Relaxed structures: R-3m Sb2Te3(0001) on R-3m NaRhO2(10-14)

6 cells of Sb2Te3(0001) on 5 of NaRhO2(10-14), with [1-210] along [04-4-1]; the film is strained by +2.6% and −1.3% in the plane and −0.6% along its normal. The learned potential PET-MAD placed the film on the substrate, for up to three pairs of terminations. DFT then relaxed up to 6 Å on each side of the interface, with the rest of the substrate held and the rest of the film rigid, and the same atoms of each slab alone.

The interface (45 Na, 90 O, 45 Rh, 36 Sb and 54 Te atoms), relaxed in r2SCAN+rVV10:
270
Lattice="-6.2216 6.1989 0 -9.3324 -6.1989 0 0 0 61.44" pbc="T T F"
O -10.893 -4.518 6.622
O -7.783 -4.518 6.622
Na -12.446 -0.083 6.586
Na -9.335 -0.083 6.586
Na -6.224 -0.083 6.586
Na -3.113 -0.083 6.586
O -10.893 1.681 6.622
O -7.783 1.681 6.622
O -4.672 1.681 6.622
Na -6.224 6.116 6.586
Rh -9.34 -3.222 6.75
Rh -6.229 -3.222 6.75
Rh -9.34 2.977 6.75
Rh -6.229 2.977 6.75
Rh -3.118 2.977 6.75
O -10.895 -1.836 6.838
O -7.784 -1.836 6.838
O -4.673 -1.836 6.838
O -7.784 4.363 6.838
O -4.673 4.363 6.838
O -12.445 -2.996 8.736
O -9.335 -2.996 8.736
O -6.224 -2.996 8.736
O -9.335 3.203 8.736
O -6.224 3.203 8.736
Na -7.78 -4.773 8.891
Rh -10.891 -1.639 8.896
Rh -7.78 -1.639 8.896
Rh -4.669 -1.639 8.896
Na -10.89 1.426 8.891
Na -7.78 1.426 8.891
Na -4.669 1.426 8.891
Na -1.558 1.426 8.891
Rh -7.78 4.56 8.896
Rh -4.669 4.56 8.896
O -12.446 -0.294 9.02
O -9.335 -0.294 9.02
O -6.224 -0.294 9.02
O -3.113 -0.294 9.02
O -6.224 5.905 9.02
O -13.999 -1.438 10.972
O -10.889 -1.438 10.972
O -7.778 -1.438 10.972
O -4.667 -1.438 10.972
O -7.778 4.761 10.972
Na -9.333 -3.173 11.092
Na -6.222 -3.173 11.092
Rh -12.444 -0.074 11.082
Rh -9.334 -0.074 11.082
Rh -6.223 -0.074 11.082
Rh -3.112 -0.074 11.082
Na -9.333 3.026 11.092
Na -6.222 3.026 11.092
Na -3.111 3.026 11.092
Rh -6.223 6.125 11.082
O -7.777 -4.909 11.207
O -10.888 1.29 11.207
O -7.777 1.29 11.207
O -4.666 1.29 11.207
O -1.555 1.29 11.207
O -9.332 -6.065 13.131
O -12.443 0.134 13.131
O -9.332 0.134 13.131
O -6.222 0.134 13.131
O -3.111 0.134 13.131
Rh -7.777 -4.706 13.267
Na -10.888 -1.607 13.267
Na -7.777 -1.607 13.267
Na -4.666 -1.607 13.267
Rh -10.888 1.493 13.267
Rh -7.777 1.493 13.267
Rh -4.666 1.493 13.267
Rh -1.555 1.493 13.267
Na -7.777 4.592 13.267
Na -4.666 4.592 13.267
O -9.332 -3.347 13.403
O -6.222 -3.347 13.403
O -9.332 2.851 13.403
O -6.222 2.851 13.403
O -3.111 2.851 13.403
O -10.888 -4.504 15.327
O -7.777 -4.504 15.327
O -10.888 1.695 15.327
O -7.777 1.695 15.327
O -4.666 1.695 15.327
Rh -9.332 -3.145 15.463
Rh -6.222 -3.145 15.463
Na -12.443 -0.046 15.463
Na -9.332 -0.046 15.463
Na -6.222 -0.046 15.463
Na -3.111 -0.046 15.463
Rh -9.332 3.054 15.463
Rh -6.222 3.054 15.463
Rh -3.111 3.054 15.463
Na -6.222 6.153 15.463
O -10.888 -1.786 15.598
O -7.777 -1.786 15.598
O -4.666 -1.786 15.598
O -7.777 4.413 15.598
O -4.666 4.413 15.598
O -12.443 -2.943 17.522
O -9.332 -2.943 17.522
O -6.222 -2.943 17.522
O -9.332 3.256 17.522
O -6.222 3.256 17.522
Na -7.777 -4.683 17.658
Rh -10.888 -1.584 17.658
Rh -7.777 -1.584 17.658
Rh -4.666 -1.584 17.658
Na -10.888 1.515 17.658
Na -7.777 1.515 17.658
Na -4.666 1.515 17.658
Na -1.555 1.515 17.658
Rh -7.777 4.615 17.658
Rh -4.666 4.615 17.658
O -12.443 -0.225 17.794
O -9.332 -0.225 17.794
O -6.222 -0.225 17.794
O -3.111 -0.225 17.794
O -6.222 5.974 17.794
O -14 -1.382 19.713
O -10.889 -1.384 19.713
O -7.777 -1.384 19.717
O -4.663 -1.384 19.716
O -7.778 4.816 19.711
Rh -12.446 -0.023 19.848
Rh -9.331 -0.025 19.846
Na -9.333 3.065 19.845
Na -9.331 -3.131 19.867
Na -6.225 -3.13 19.861
Rh -6.22 -0.025 19.856
Rh -3.111 -0.02 19.856
Na -6.217 3.066 19.858
Na -3.113 3.066 19.865
Rh -6.223 6.179 19.854
O -7.78 -4.866 19.98
O -10.89 1.329 19.964
O -7.774 1.327 19.97
O -4.666 1.328 19.994
O -1.554 1.333 19.986
O -9.334 -6.01 21.907
O -12.442 0.187 21.898
O -9.33 0.18 21.895
O -6.226 0.189 21.915
O -3.111 0.191 21.91
Na -10.892 -1.576 22.047
Na -4.681 -1.554 22.044
Rh -10.889 1.52 22.042
Na -7.769 4.642 22.01
Na -4.666 4.634 22.046
Rh -7.775 -4.676 22.067
Na -7.767 -1.569 22.077
Rh -7.772 1.524 22.051
Rh -4.67 1.534 22.083
Rh -1.561 1.531 22.075
O -6.228 -3.326 22.235
O -9.333 2.851 22.223
O -6.215 2.873 22.23
O -3.117 2.864 22.247
O -9.327 -3.328 22.273
O -7.752 -4.571 24.097
O -10.919 -4.524 24.102
O -10.866 1.647 24.062
O -7.785 1.679 24.075
O -4.685 1.714 24.122
Rh -9.344 3.064 24.206
O -7.832 4.39 24.233
Rh -9.318 -3.212 24.311
Rh -6.197 -3.199 24.316
O -10.827 -1.851 24.301
O -4.657 -1.851 24.291
Na -12.431 -0.069 24.298
Na -9.338 -0.09 24.254
Na -3.116 -0.069 24.291
Rh -6.262 3.068 24.294
Rh -3.115 3.091 24.315
O -4.705 4.387 24.296
Na -6.24 6.084 24.311
O -7.761 -1.912 24.361
Na -6.223 -0.086 24.402
Te -12.474 -1.973 26.748
Te -5.425 -3.487 26.814
Te -7.135 3.479 26.806
Te -9.428 -4.42 26.861
Te -8.368 -0.537 27.085
Te -4.229 0.475 27.125
Sb -13.34 1.078 28.541
Sb -10.236 -2.253 28.632
Sb -4.938 2.917 28.604
Sb -5.933 -1.273 28.701
Sb -8.883 1.749 28.71
Sb -1.838 -0.15 28.808
Te -7.707 -3.075 30.598
Te -3.566 -1.909 30.636
Te -10.835 0.157 30.614
Te -6.723 1.143 30.635
Te -2.492 2.119 30.643
Te -5.649 5.276 30.677
Sb -9.487 -4.755 32.608
Sb -12.598 -1.655 32.608
Sb -8.45 -0.622 32.608
Sb -4.302 0.411 32.608
Sb -11.561 2.477 32.608
Sb -7.413 3.511 32.608
Te -10.193 -2.354 34.297
Te -6.045 -1.321 34.297
Te -1.898 -0.288 34.297
Te -13.304 0.745 34.297
Te -9.156 1.778 34.297
Te -5.009 2.811 34.297
Te -7.716 -2.994 37.305
Te -3.568 -1.961 37.305
Te -10.827 0.105 37.305
Te -6.679 1.138 37.305
Te -2.531 2.172 37.305
Te -5.642 5.271 37.305
Sb -9.456 -4.729 38.994
Sb -12.567 -1.63 38.994
Sb -8.419 -0.597 38.994
Sb -4.271 0.436 38.994
Sb -11.53 2.503 38.994
Sb -7.382 3.536 38.994
Te -10.165 -2.33 40.957
Te -6.017 -1.296 40.957
Te -1.869 -0.263 40.957
Te -13.275 0.77 40.957
Te -9.128 1.803 40.957
Te -4.98 2.836 40.957
Sb -7.759 -3.033 42.92
Sb -3.611 -2 42.92
Sb -10.87 0.067 42.92
Sb -6.722 1.1 42.92
Sb -2.574 2.133 42.92
Sb -5.685 5.232 42.92
Te -9.502 -4.765 44.61
Te -12.613 -1.666 44.61
Te -8.465 -0.632 44.61
Te -4.317 0.401 44.61
Te -11.576 2.467 44.61
Te -7.428 3.5 44.61
Te -10.136 -2.305 47.617
Te -5.988 -1.272 47.617
Te -1.84 -0.239 47.617
Te -13.246 0.794 47.617
Te -9.098 1.827 47.617
Te -4.951 2.86 47.617
Sb -7.728 -3.007 49.307
Sb -3.58 -1.974 49.307
Sb -10.839 0.092 49.307
Sb -6.691 1.125 49.307
Sb -2.543 2.158 49.307
Sb -5.654 5.258 49.307
Te -9.499 -4.761 51.263
Te -12.61 -1.661 51.263
Te -8.462 -0.628 51.263
Te -4.314 0.405 51.263
Te -11.573 2.471 51.263
Te -7.425 3.504 51.263
Sb -10.216 -2.374 53.227
Sb -6.068 -1.341 53.227
Sb -1.92 -0.308 53.227
Sb -13.326 0.725 53.227
Sb -9.179 1.758 53.227
Sb -5.031 2.791 53.227
Te -7.821 -3.085 54.906
Te -3.674 -2.052 54.906
Te -10.932 0.014 54.906
Te -6.785 1.047 54.906
Te -2.637 2.08 54.906
Te -5.748 5.18 54.906

The strained slab of R-3m Sb2Te3(0001) alone (36 Sb and 54 Te atoms), relaxed in r2SCAN+rVV10:
90
Lattice="-6.2216 6.1989 0 -9.3324 -6.1989 0 0 0 40.96" pbc="T T F"
Te -9.406 -4.669 6.532
Te -12.515 -1.571 6.531
Te -8.368 -0.536 6.535
Te -4.222 0.495 6.53
Te -11.478 2.562 6.531
Te -7.33 3.597 6.531
Sb -10.118 -2.278 8.214
Sb -5.97 -1.245 8.213
Sb -1.824 -0.214 8.209
Sb -13.229 0.821 8.21
Sb -9.081 1.859 8.211
Sb -4.933 2.887 8.211
Te -7.73 -2.994 10.176
Te -3.582 -1.959 10.178
Te -10.842 0.109 10.174
Te -6.693 1.141 10.176
Te -2.546 2.172 10.176
Te -5.655 5.274 10.175
Sb -9.5 -4.751 12.131
Sb -12.61 -1.652 12.131
Sb -8.463 -0.618 12.131
Sb -4.315 0.415 12.131
Sb -11.573 2.481 12.131
Sb -7.426 3.514 12.131
Te -10.206 -2.351 13.82
Te -6.058 -1.318 13.82
Te -1.91 -0.285 13.82
Te -13.317 0.749 13.82
Te -9.169 1.782 13.82
Te -5.021 2.815 13.82
Te -7.728 -2.99 16.828
Te -3.581 -1.957 16.828
Te -10.839 0.109 16.828
Te -6.691 1.142 16.828
Te -2.544 2.175 16.828
Te -5.655 5.275 16.828
Sb -9.469 -4.726 18.517
Sb -12.579 -1.626 18.517
Sb -8.432 -0.593 18.517
Sb -4.284 0.44 18.517
Sb -11.543 2.506 18.517
Sb -7.395 3.539 18.517
Te -10.177 -2.326 20.48
Te -6.029 -1.293 20.48
Te -1.882 -0.26 20.48
Te -13.288 0.773 20.48
Te -9.14 1.806 20.48
Te -4.992 2.84 20.48
Sb -7.771 -3.029 22.444
Sb -3.624 -1.996 22.444
Sb -10.882 0.07 22.444
Sb -6.734 1.103 22.444
Sb -2.587 2.137 22.444
Sb -5.697 5.236 22.444
Te -9.514 -4.761 24.133
Te -12.625 -1.662 24.133
Te -8.477 -0.629 24.133
Te -4.33 0.404 24.133
Te -11.588 2.471 24.133
Te -7.441 3.504 24.133
Te -10.148 -2.302 27.141
Te -6 -1.269 27.141
Te -1.853 -0.235 27.141
Te -13.259 0.798 27.141
Te -9.111 1.831 27.141
Te -4.963 2.864 27.141
Sb -7.74 -3.004 28.83
Sb -3.593 -1.971 28.83
Sb -10.851 0.095 28.83
Sb -6.703 1.129 28.83
Sb -2.556 2.162 28.83
Sb -5.667 5.261 28.83
Te -9.512 -4.757 30.786
Te -12.622 -1.658 30.786
Te -8.475 -0.625 30.786
Te -4.327 0.408 30.786
Te -11.585 2.475 30.786
Te -7.438 3.508 30.786
Sb -10.228 -2.371 32.751
Sb -6.08 -1.338 32.751
Sb -1.933 -0.305 32.751
Sb -13.339 0.729 32.751
Sb -9.191 1.762 32.751
Sb -5.043 2.795 32.751
Te -7.834 -3.082 34.429
Te -3.686 -2.049 34.429
Te -10.945 0.018 34.429
Te -6.797 1.051 34.429
Te -2.649 2.084 34.429
Te -5.76 5.183 34.429
